Relaxed structures from a DFT study of BC adsorbed on Al-terminated θ-CuAl2(001)

They can include metastable forms and reference structures, such as a clean host or a free molecule. Learned potentials proposed many of the starting structures, and made any amorphous part.

A slab (Al64BCCu24), relaxed in rev-vdW-DF2 with the first 48 atoms held:
90
Lattice="12.0884 0 0 0 12.0884 0 0 0 22.5" pbc="T T F"
Al 3.979 0.957 6
Al 10.023 0.957 6
Al 0.957 2.065 6
Al 7.001 2.065 6
Al 5.088 3.979 6
Al 11.132 3.979 6
Al 2.065 5.088 6
Al 8.11 5.088 6
Al 3.979 7.001 6
Al 10.023 7.001 6
Al 0.957 8.11 6
Al 7.001 8.11 6
Al 5.088 10.023 6
Al 11.132 10.023 6
Al 2.065 11.132 6
Al 8.11 11.132 6
Cu 0 0 7.218
Cu 6.044 0 7.218
Cu 3.022 3.022 7.218
Cu 9.066 3.022 7.218
Cu 0 6.044 7.218
Cu 6.044 6.044 7.218
Cu 3.022 9.066 7.218
Cu 9.066 9.066 7.218
Al 2.065 0.957 8.435
Al 8.11 0.957 8.435
Al 5.088 2.065 8.435
Al 11.132 2.065 8.435
Al 0.957 3.979 8.435
Al 7.001 3.979 8.435
Al 3.979 5.088 8.435
Al 10.023 5.088 8.435
Al 2.065 7.001 8.435
Al 8.11 7.001 8.435
Al 5.088 8.11 8.435
Al 11.132 8.11 8.435
Al 0.957 10.023 8.435
Al 7.001 10.023 8.435
Al 3.979 11.132 8.435
Al 10.023 11.132 8.435
Cu 0 0 9.653
Cu 6.044 0 9.653
Cu 3.022 3.022 9.653
Cu 9.066 3.022 9.653
Cu 0 6.044 9.653
Cu 6.044 6.044 9.653
Cu 3.022 9.066 9.653
Cu 9.066 9.066 9.653
Al 3.95 0.926 10.761
Al 9.995 0.962 10.79
Al 0.933 2.072 10.813
Al 11.138 3.972 10.821
Al 2.089 5.083 10.78
Al 8.142 5.118 10.76
Al 3.983 6.978 10.78
Al 10.039 7.017 10.827
Al 6.994 8.133 10.813
Al 5.093 10.017 10.821
Al 11.133 10.021 10.85
Al 2.05 11.117 10.826
Al 8.104 11.16 10.79
Al 7.003 2.063 10.89
Al 5.094 3.972 10.851
Al 0.962 8.103 10.864
Cu 6.033 0.018 12.12
Cu 3.011 3.017 12.101
Cu 9.05 3.034 12.119
Cu 6.05 6.056 12.101
Cu 9.073 9.128 12.144
Cu 12.027 12.082 12.144
Cu 0.073 6.046 12.157
Cu 3.019 8.994 12.157
Al 2.058 0.912 13.096
Al 11.113 2.09 13.127
Al 0.922 3.913 13.104
Al 7.13 4.143 13.148
Al 10.024 5.142 13.101
Al 2.418 6.648 13.068
Al 8.154 7.008 13.097
Al 5.151 8.143 13.105
Al 11.161 8.137 13.135
Al 0.928 9.993 13.134
Al 6.974 10.039 13.125
Al 3.924 11.13 13.101
Al 9.742 11.412 13.06
Al 4.925 1.938 13.152
Al 7.88 1.188 13.526
Al 4.322 4.745 13.49
C 5.592 3.479 14.412
B 6.582 2.489 14.623

A slab (Al64BCCu24), relaxed in rev-vdW-DF2 with the first 48 atoms held:
90
Lattice="12.0884 0 0 0 12.0884 0 0 0 22.5" pbc="T T F"
Al 3.979 0.957 6
Al 10.023 0.957 6
Al 0.957 2.065 6
Al 7.001 2.065 6
Al 5.088 3.979 6
Al 11.132 3.979 6
Al 2.065 5.088 6
Al 8.11 5.088 6
Al 3.979 7.001 6
Al 10.023 7.001 6
Al 0.957 8.11 6
Al 7.001 8.11 6
Al 5.088 10.023 6
Al 11.132 10.023 6
Al 2.065 11.132 6
Al 8.11 11.132 6
Cu 0 0 7.218
Cu 6.044 0 7.218
Cu 3.022 3.022 7.218
Cu 9.066 3.022 7.218
Cu 0 6.044 7.218
Cu 6.044 6.044 7.218
Cu 3.022 9.066 7.218
Cu 9.066 9.066 7.218
Al 2.065 0.957 8.435
Al 8.11 0.957 8.435
Al 5.088 2.065 8.435
Al 11.132 2.065 8.435
Al 0.957 3.979 8.435
Al 7.001 3.979 8.435
Al 3.979 5.088 8.435
Al 10.023 5.088 8.435
Al 2.065 7.001 8.435
Al 8.11 7.001 8.435
Al 5.088 8.11 8.435
Al 11.132 8.11 8.435
Al 0.957 10.023 8.435
Al 7.001 10.023 8.435
Al 3.979 11.132 8.435
Al 10.023 11.132 8.435
Cu 0 0 9.653
Cu 6.044 0 9.653
Cu 3.022 3.022 9.653
Cu 9.066 3.022 9.653
Cu 0 6.044 9.653
Cu 6.044 6.044 9.653
Cu 3.022 9.066 9.653
Cu 9.066 9.066 9.653
Al 3.962 0.956 10.788
Al 10.012 0.95 10.837
Al 7.012 2.048 10.843
Al 0.969 2.091 10.84
Al 5.11 3.958 10.834
Al 11.145 3.963 10.802
Al 2.077 5.118 10.783
Al 8.118 5.054 10.841
Al 3.971 7.019 10.834
Al 9.999 6.962 10.784
Al 0.937 8.137 10.794
Al 6.967 8.121 10.833
Al 2.065 11.132 10.836
Al 8.113 11.126 10.796
Al 5.072 10.04 10.853
Al 11.11 10.014 10.876
Cu 12.08 0.003 12.017
Cu 12.078 6.057 12.036
Cu 6.017 0.001 12.126
Cu 3.005 3.057 12.132
Cu 6.04 6.032 12.149
Cu 9.046 9.002 12.12
Cu 9.106 2.957 12.183
Cu 3.012 9.093 12.157
Al 8.185 0.802 13.074
Al 5.055 2.051 13.142
Al 6.94 3.88 13.107
Al 3.871 5.22 13.066
Al 8.208 6.838 13.066
Al 11.076 7.975 13.126
Al 5.168 8.193 13.105
Al 3.844 11.285 13.077
Al 1.049 4.203 13.185
Al 10.133 5.024 13.187
Al 1.96 7.063 13.171
Al 7.025 10.054 13.16
Al 11.245 2.335 13.309
Al 0.9 9.81 13.308
Al 2.091 1.137 13.398
Al 9.929 10.891 13.399
C 0.225 0.816 13.985
B 11.872 11.516 14.086

A slab (Al64BCCu24), relaxed in rev-vdW-DF2 with the first 48 atoms held:
90
Lattice="12.0884 0 0 0 12.0884 0 0 0 22.5" pbc="T T F"
Al 3.979 0.957 6
Al 10.023 0.957 6
Al 0.957 2.065 6
Al 7.001 2.065 6
Al 5.088 3.979 6
Al 11.132 3.979 6
Al 2.065 5.088 6
Al 8.11 5.088 6
Al 3.979 7.001 6
Al 10.023 7.001 6
Al 0.957 8.11 6
Al 7.001 8.11 6
Al 5.088 10.023 6
Al 11.132 10.023 6
Al 2.065 11.132 6
Al 8.11 11.132 6
Cu 0 0 7.218
Cu 6.044 0 7.218
Cu 3.022 3.022 7.218
Cu 9.066 3.022 7.218
Cu 0 6.044 7.218
Cu 6.044 6.044 7.218
Cu 3.022 9.066 7.218
Cu 9.066 9.066 7.218
Al 2.065 0.957 8.435
Al 8.11 0.957 8.435
Al 5.088 2.065 8.435
Al 11.132 2.065 8.435
Al 0.957 3.979 8.435
Al 7.001 3.979 8.435
Al 3.979 5.088 8.435
Al 10.023 5.088 8.435
Al 2.065 7.001 8.435
Al 8.11 7.001 8.435
Al 5.088 8.11 8.435
Al 11.132 8.11 8.435
Al 0.957 10.023 8.435
Al 7.001 10.023 8.435
Al 3.979 11.132 8.435
Al 10.023 11.132 8.435
Cu 0 0 9.653
Cu 6.044 0 9.653
Cu 3.022 3.022 9.653
Cu 9.066 3.022 9.653
Cu 0 6.044 9.653
Cu 6.044 6.044 9.653
Cu 3.022 9.066 9.653
Cu 9.066 9.066 9.653
Al 0.954 2.06 10.795
Al 7.001 2.065 10.837
Al 5.105 3.978 10.787
Al 11.143 3.972 10.837
Al 2.055 5.07 10.843
Al 8.098 5.113 10.84
Al 3.957 6.98 10.834
Al 10.01 6.985 10.802
Al 0.949 8.076 10.841
Al 6.989 8.14 10.783
Al 5.094 10.041 10.835
Al 11.156 9.984 10.784
Al 2.099 11.143 10.833
Al 8.129 11.159 10.794
Al 10.044 0.947 10.876
Al 3.994 0.973 10.853
Cu 9.075 3.024 12.017
Cu 9.076 9.078 12.036
Cu 3.049 3.023 12.126
Cu 6.062 6.079 12.132
Cu 3.026 9.054 12.149
Cu 0.02 12.024 12.12
Cu 6.054 0.027 12.157
Cu 12.049 5.978 12.183
Al 5.222 2.219 13.077
Al 0.882 3.824 13.074
Al 4.013 5.073 13.143
Al 2.127 6.901 13.107
Al 5.196 8.242 13.066
Al 0.858 9.86 13.066
Al 10.077 10.999 13.124
Al 3.897 11.216 13.105
Al 2.04 0.989 13.161
Al 8.019 7.223 13.183
Al 11.021 8.046 13.188
Al 7.105 10.085 13.171
Al 8.165 0.744 13.307
Al 9.911 5.355 13.309
Al 11.228 1.825 13.398
Al 6.976 4.159 13.398
C 8.841 3.837 13.985
B 9.285 2.449 14.086
